Relaxed structures from a DFT study of C2 adsorbed on Si-terminated PtSi(011) (axes b < a < c)

They can include metastable forms and reference structures, such as a clean host or a free molecule. Learned potentials proposed many of the starting structures, and made any amorphous part.

A slab (C2Pt48Si48), relaxed in rev-vdW-DF2 with the first 48 atoms held:
98
Lattice="13.2958 0 0 -5.9615 11.8844 0 0 0 22.5" pbc="T T F"
Si 6.135 1.099 6
Si 12.101 1.52 6
Si 1.321 4.07 6
Si 7.286 4.491 6
Si -3.494 7.041 6
Si 2.472 7.462 6
Si 4.988 10.012 6
Si -2.342 10.433 6
Pt 3.877 0.831 6.859
Pt 8.06 2.352 6.859
Pt -0.938 3.802 6.859
Pt 3.245 5.323 6.859
Pt 7.544 6.773 6.859
Pt -1.569 8.294 6.859
Pt 2.729 9.744 6.859
Pt 6.912 11.265 6.859
Pt 10.164 0.376 7.21
Pt 1.167 1.826 7.21
Pt 5.35 3.347 7.21
Pt 9.648 4.797 7.21
Pt 0.535 6.318 7.21
Pt 4.834 7.768 7.21
Pt -4.279 9.289 7.21
Pt 0.019 10.739 7.21
Si 7.906 0.108 8.069
Si 10.422 2.658 8.069
Si 3.091 3.079 8.069
Si 5.607 5.629 8.069
Si -1.723 6.051 8.069
Si 0.793 8.601 8.069
Si 6.758 9.022 8.069
Si -4.021 11.572 8.069
Si 4.608 0.151 9.099
Si 7.124 2.701 9.099
Si -0.206 3.122 9.099
Si 2.31 5.672 9.099
Si 8.275 6.093 9.099
Si -2.505 8.643 9.099
Si 3.461 9.065 9.099
Si 5.977 11.615 9.099
Pt 0.567 0.984 9.958
Pt 4.866 2.433 9.958
Pt 9.049 3.955 9.958
Pt 0.051 5.405 9.958
Pt 4.234 6.926 9.958
Pt 8.533 8.376 9.958
Pt -0.58 9.897 9.958
Pt 3.719 11.347 9.958
Pt 6.338 4.915 10.232
Pt 5.799 9.41 10.239
Pt 6.954 0.475 10.267
Pt 11.174 1.966 10.267
Pt 2.137 3.444 10.266
Pt -2.668 6.412 10.258
Pt 1.54 7.905 10.261
Pt -3.272 10.873 10.288
Si 6.533 7.234 11.025
Si 2.848 1.3 11.13
Si 8.947 1.633 11.128
Si -1.958 4.267 11.113
Si 4.104 4.615 11.146
Si -0.687 7.582 11.132
Si 1.691 10.213 11.117
Si 7.792 10.566 11.127
Si -0.413 1.234 12.284
Si 5.526 1.636 12.295
Si 8.063 4.155 12.273
Si 0.742 4.626 12.305
Si 3.188 7.166 12.278
Si 9.247 7.593 12.275
Si -1.599 10.139 12.303
Si 4.389 10.572 12.275
Pt 5.194 8.345 12.897
Pt 5.712 3.955 13.031
Pt 10.037 5.387 13.024
Pt 0.396 11.339 13.041
Pt 10.557 0.977 13.055
Pt 1.561 2.456 13.056
Pt 7.287 6.36 13.071
Pt 0.902 6.926 13.072
Pt 3.563 0.412 13.217
Pt 7.836 1.891 13.21
Pt -1.225 3.396 13.194
Pt -1.781 7.847 13.225
Pt 2.432 9.351 13.196
Pt -3.925 9.857 13.158
Pt 6.708 10.837 13.229
Pt 3.055 4.913 13.307
Si 5.035 6.153 14.115
Si 7.411 8.661 14.097
Si 1.294 0.206 14.188
Si 3.825 2.712 14.172
Si 9.784 3.134 14.155
Si -1.012 5.679 14.177
Si 0.155 9.105 14.179
Si 2.683 11.633 14.168
C 6.016 6.788 15.606
C 6.954 7.626 15.586

A slab (C2Pt48Si48), relaxed in rev-vdW-DF2 with the first 48 atoms held:
98
Lattice="13.2958 0 0 -5.9615 11.8844 0 0 0 22.5" pbc="T T F"
Si 6.135 1.099 6
Si 12.101 1.52 6
Si 1.321 4.07 6
Si 7.286 4.491 6
Si -3.494 7.041 6
Si 2.472 7.462 6
Si 4.988 10.012 6
Si -2.342 10.433 6
Pt 3.877 0.831 6.859
Pt 8.06 2.352 6.859
Pt -0.938 3.802 6.859
Pt 3.245 5.323 6.859
Pt 7.544 6.773 6.859
Pt -1.569 8.294 6.859
Pt 2.729 9.744 6.859
Pt 6.912 11.265 6.859
Pt 10.164 0.376 7.21
Pt 1.167 1.826 7.21
Pt 5.35 3.347 7.21
Pt 9.648 4.797 7.21
Pt 0.535 6.318 7.21
Pt 4.834 7.768 7.21
Pt -4.279 9.289 7.21
Pt 0.019 10.739 7.21
Si 7.906 0.108 8.069
Si 10.422 2.658 8.069
Si 3.091 3.079 8.069
Si 5.607 5.629 8.069
Si -1.723 6.051 8.069
Si 0.793 8.601 8.069
Si 6.758 9.022 8.069
Si -4.021 11.572 8.069
Si 4.608 0.151 9.099
Si 7.124 2.701 9.099
Si -0.206 3.122 9.099
Si 2.31 5.672 9.099
Si 8.275 6.093 9.099
Si -2.505 8.643 9.099
Si 3.461 9.065 9.099
Si 5.977 11.615 9.099
Pt 0.567 0.984 9.958
Pt 4.866 2.433 9.958
Pt 9.049 3.955 9.958
Pt 0.051 5.405 9.958
Pt 4.234 6.926 9.958
Pt 8.533 8.376 9.958
Pt -0.58 9.897 9.958
Pt 3.719 11.347 9.958
Pt 11.177 1.963 10.25
Pt -3.273 10.884 10.227
Pt 6.957 0.47 10.277
Pt 2.146 3.448 10.265
Pt 6.363 4.934 10.259
Pt -2.66 6.417 10.276
Pt 1.529 7.915 10.27
Pt 5.808 9.391 10.298
Si 2.86 1.296 11.117
Si 8.957 1.627 11.129
Si -1.939 4.258 11.111
Si 4.138 4.61 11.125
Si 6.494 7.238 11.104
Si 1.715 10.207 11.118
Si 7.786 10.582 11.122
Si -0.701 7.585 11.236
Si 9.248 7.552 12.206
Si -0.401 1.212 12.304
Si 5.57 1.631 12.298
Si 8.063 4.176 12.284
Si 0.752 4.611 12.274
Si 3.283 7.158 12.3
Si -1.522 10.118 12.29
Si 4.446 10.539 12.289
Pt -3.875 9.933 12.887
Pt 10.577 0.966 13.039
Pt 1.582 2.422 13.043
Pt 5.748 3.943 13.032
Pt 10.059 5.363 12.973
Pt 0.937 6.92 13.062
Pt 0.446 11.321 13.06
Pt 3.621 0.427 13.193
Pt 7.871 1.887 13.215
Pt -1.195 3.39 13.201
Pt 3.046 4.866 13.211
Pt 7.255 6.364 13.16
Pt 5.244 8.341 13.175
Pt 2.508 9.337 13.191
Pt 6.732 10.813 13.262
Pt -1.756 7.831 13.518
Si 1.348 0.172 14.146
Si 7.555 8.655 14.108
Si 3.851 2.719 14.184
Si 9.815 3.141 14.151
Si -0.886 5.614 14.226
Si 4.987 6.078 14.178
Si 0.261 9.112 14.177
Si 2.735 11.632 14.2
C -3.192 8.206 14.918
C 8.923 8.428 15.307
